Relaxed point defects in Ni3Si2 (Pnma)

Each is one defect in a periodic cell, named by the atoms that it adds and removes. Nearby atoms may have rearranged, and its site needn't be the most stable one. Unless it was free, the lattice is the bulk crystal's, which may come from another functional.

One interstitial C atom (CNi48Si32), relaxed in r2SCAN with the lattice free:
81
Lattice="6.4614 -0.0329 7.4688 6.42 0.0131 -7.433 6.4252 9.6511 -0.0126" pbc="T T T"
Si 10.011 5.982 -6.786
Ni 7.962 2.411 -6.52
Si 12.333 8.36 -6.283
Si 9.023 3.613 -4.754
Ni 9.101 1.167 -4.725
Ni 9.084 6.017 -4.727
Ni 11.239 4.807 -4.631
Ni 11.292 9.645 -4.572
Si 6.839 1.196 -4.532
Ni 11.299 7.217 -4.505
Si 6.031 3.656 -3.072
Si 12.48 3.614 -3.045
Ni 7.995 2.408 -2.891
Ni 8.032 7.2 -2.89
Ni 14.35 7.228 -2.876
Si 12.401 8.49 -2.931
Ni 8.011 0.022 -2.807
Ni 10.215 3.628 -2.762
Ni 8.037 4.823 -2.84
Si 3.799 1.224 -2.708
Si 10.161 1.264 -2.73
Si 10.225 6.028 -2.7
Ni 10.114 8.487 -2.745
Si 7.001 1.213 -1.013
Ni 6.989 3.592 -0.997
Ni 13.403 3.571 -0.975
Ni 4.833 4.869 -0.963
Si 7.041 5.995 -1.015
Si 13.457 6.016 -1.018
Ni 7.098 8.313 -0.966
Ni 4.848 0.008 -0.938
Ni 4.782 2.421 -0.885
Ni 11.129 2.41 -0.853
Ni 11.247 4.842 -0.908
Ni 11.257 7.237 -0.923
Ni 13.462 8.432 -0.938
Si 9.226 3.661 -0.714
Si 9.306 8.437 -0.634
Si 15.705 8.449 -0.603
C 17.451 9.152 0.037
Si 3.553 1.199 0.63
Si 9.995 1.124 0.698
Si 10.047 6.001 0.705
Ni 12.227 1.058 0.838
Ni 8.023 2.381 0.906
Ni 8.023 4.778 0.922
Ni 14.462 4.78 0.896
Ni 8.075 7.199 0.915
Ni 14.499 7.204 0.908
Ni 8.005 9.609 0.897
Ni 14.391 9.626 0.94
Ni 5.787 1.172 0.977
Si 5.822 3.603 0.989
Si 12.242 3.576 0.991
Ni 5.842 6.014 0.962
Ni 12.299 6.023 0.956
Si 12.227 8.442 1.028
Si 9.076 3.582 2.696
Si 9.048 8.43 2.704
Si 15.451 8.4 2.724
Ni 9.12 1.135 2.772
Ni 4.799 2.42 2.789
Ni 11.302 2.37 2.772
Ni 11.258 4.784 2.789
Ni 9.079 5.988 2.771
Ni 11.214 7.229 2.77
Ni 4.973 -0.01 3.021
Si 6.867 1.35 2.953
Si 6.834 5.903 3
Si 13.271 5.957 2.997
Si 12.462 8.125 4.423
Ni 8.108 2.39 4.608
Ni 14.275 9.621 4.55
Ni 10.263 3.592 4.679
Ni 8.076 4.811 4.667
Si 10.259 6.01 4.748
Ni 10.129 8.344 4.713
Ni 5.347 0.131 5.855
Si 7.279 1.203 6.456
Ni 11.26 7.305 6.599
Si 9.253 3.595 6.729
